Relaxed structures: Li(110) on HfC(001) (rock salt structure)

The metal film is strained to fit the substrate, and the learned potential PET-MAD placed it. DFT then relaxed the substrate's upper half and the film's two nearest planes, with the rest of the film rigid.

The strained film alone (48 Li atoms), relaxed in r2SCAN+rVV10:
48
Lattice="-6.5481 6.5481 0 -9.8222 -6.5481 0 0 0 27.5879" pbc="T T F"
Li -8.738 2.779 14.65
Li -4.325 -1.511 14.694
Li -6.44 0.647 14.71
Li -10.233 -3.954 14.834
Li -6.846 -3.332 14.838
Li -12.419 -1.718 14.83
Li -1.445 -0.442 14.752
Li -3.546 1.78 14.835
Li -5.796 3.919 14.818
Li -8.949 -1.032 14.862
Li -14.634 0.435 14.86
Li -11.222 1.038 14.869
Li -6.745 -1.031 17.1
Li -8.937 1.143 17.092
Li -11.116 3.314 17.071
Li -7.843 4.117 17.129
Li -9.813 -6.196 17.171
Li -11.969 -4.028 17.213
Li -8.524 -3.425 17.181
Li -14.167 -1.843 17.172
Li -10.713 -1.274 17.168
Li -3.508 -0.258 17.158
Li -12.914 0.908 17.19
Li -5.658 1.935 17.184
Li -10.169 -3.734 19.581
Li -6.623 -3.188 19.581
Li -12.352 -1.551 19.581
Li -8.805 -1.005 19.581
Li -5.258 -0.46 19.581
Li -1.711 0.086 19.581
Li -14.535 0.632 19.581
Li -10.988 1.177 19.581
Li -7.441 1.723 19.581
Li -3.894 2.269 19.581
Li -9.624 3.906 19.581
Li -6.077 4.451 19.581
Li -9.76 -6.189 22.037
Li -11.943 -4.007 22.037
Li -8.396 -3.461 22.037
Li -4.849 -2.915 22.037
Li -14.126 -1.824 22.037
Li -10.579 -1.278 22.037
Li -7.032 -0.733 22.037
Li -3.485 -0.187 22.037
Li -12.761 0.905 22.037
Li -9.214 1.45 22.037
Li -5.668 1.996 22.037
Li -7.85 4.178 22.037

The substrate's slab alone (40 C and 40 Hf atoms), relaxed in r2SCAN+rVV10:
80
Lattice="-6.5481 6.5481 0 -9.8222 -6.5481 0 0 0 27.5879" pbc="T T F"
C -8.185 -4.912 5.5
C -11.459 -1.638 5.5
C -8.185 -1.638 5.5
C -4.911 -1.638 5.5
C -11.459 1.637 5.5
C -8.185 1.637 5.5
C -4.911 1.636 5.5
C -1.637 1.637 5.5
C -8.185 4.911 5.5
C -4.911 4.911 5.5
Hf -9.822 -3.274 5.581
Hf -6.548 -3.274 5.581
Hf -13.096 0 5.581
Hf -9.822 0 5.581
Hf -6.548 0 5.581
Hf -3.274 0 5.581
Hf 0 0 5.581
Hf -9.822 3.274 5.581
Hf -6.548 3.274 5.581
Hf -3.274 3.274 5.581
Hf -8.185 -4.911 7.819
C -9.822 -3.274 7.819
C -6.548 -3.274 7.819
Hf -11.459 -1.637 7.819
Hf -8.185 -1.637 7.819
Hf -4.911 -1.637 7.819
C -13.096 0 7.819
C -9.822 0 7.819
C -6.548 0 7.819
C -3.274 0 7.819
C 0 0 7.819
Hf -11.459 1.637 7.819
Hf -8.185 1.637 7.819
Hf -4.911 1.637 7.819
Hf -1.637 1.637 7.819
C -9.822 3.274 7.819
C -6.548 3.274 7.819
C -3.274 3.274 7.819
Hf -8.185 4.911 7.819
Hf -4.911 4.911 7.819
C -8.185 -4.911 10.131
Hf -9.822 -3.274 10.107
Hf -6.548 -3.274 10.107
C -11.459 -1.637 10.131
C -8.185 -1.637 10.131
C -4.911 -1.637 10.131
Hf -13.096 0 10.107
Hf -9.822 0 10.107
Hf -6.548 0 10.107
Hf -3.274 0 10.107
Hf 0 0 10.107
C -11.459 1.637 10.131
C -8.185 1.637 10.131
C -4.911 1.637 10.131
C -1.637 1.637 10.131
Hf -9.822 3.274 10.107
Hf -6.548 3.274 10.107
Hf -3.274 3.274 10.107
C -8.185 4.911 10.131
C -4.911 4.911 10.131
Hf -8.185 -4.911 12.358
C -9.822 -3.274 12.436
C -6.548 -3.274 12.436
Hf -11.459 -1.637 12.358
Hf -8.185 -1.637 12.358
Hf -4.911 -1.637 12.358
C -13.097 0 12.436
C -9.822 0 12.436
C -6.548 0 12.436
C -3.274 0 12.436
C 0 0 12.436
Hf -11.459 1.637 12.358
Hf -8.185 1.637 12.358
Hf -4.911 1.637 12.358
Hf -1.637 1.637 12.358
C -9.822 3.274 12.436
C -6.548 3.274 12.436
C -3.274 3.274 12.436
Hf -8.185 4.911 12.358
Hf -4.911 4.911 12.358

The strained film alone (48 Li atoms), relaxed in r2SCAN+rVV10:
48
Lattice="-6.5481 6.5481 0 -9.8222 -6.5481 0 0 0 27.5879" pbc="T T F"
Li -10.028 -3.981 14.881
Li -6.481 -3.435 14.881
Li -12.211 -1.798 14.881
Li -8.664 -1.252 14.881
Li -5.117 -0.707 14.881
Li -1.57 -0.161 14.881
Li -14.393 0.385 14.881
Li -10.846 0.93 14.881
Li -7.3 1.476 14.881
Li -3.753 2.022 14.881
Li -9.482 3.659 14.881
Li -5.935 4.204 14.881
Li -11.798 -4.265 17.23
Li -8.251 -3.719 17.23
Li -13.981 -2.082 17.23
Li -10.434 -1.536 17.23
Li -6.887 -0.991 17.23
Li -3.34 -0.445 17.23
Li -16.164 0.101 17.23
Li -12.617 0.647 17.23
Li -9.07 1.192 17.23
Li -5.523 1.738 17.23
Li -11.253 3.375 17.23
Li -7.706 3.92 17.23
Li -10.025 -3.985 19.66
Li -6.478 -3.44 19.66
Li -12.208 -1.803 19.66
Li -8.661 -1.257 19.66
Li -5.114 -0.711 19.66
Li -1.567 -0.166 19.66
Li -14.39 0.38 19.66
Li -10.844 0.926 19.66
Li -7.297 1.471 19.66
Li -3.75 2.017 19.66
Li -9.479 3.654 19.66
Li -5.932 4.2 19.66
Li -11.798 -4.258 22.116
Li -8.252 -3.712 22.116
Li -13.981 -2.076 22.116
Li -10.434 -1.53 22.116
Li -6.887 -0.984 22.116
Li -3.34 -0.439 22.116
Li -16.164 0.107 22.116
Li -12.617 0.653 22.116
Li -9.07 1.199 22.116
Li -5.523 1.744 22.116
Li -11.253 3.381 22.116
Li -7.706 3.927 22.116
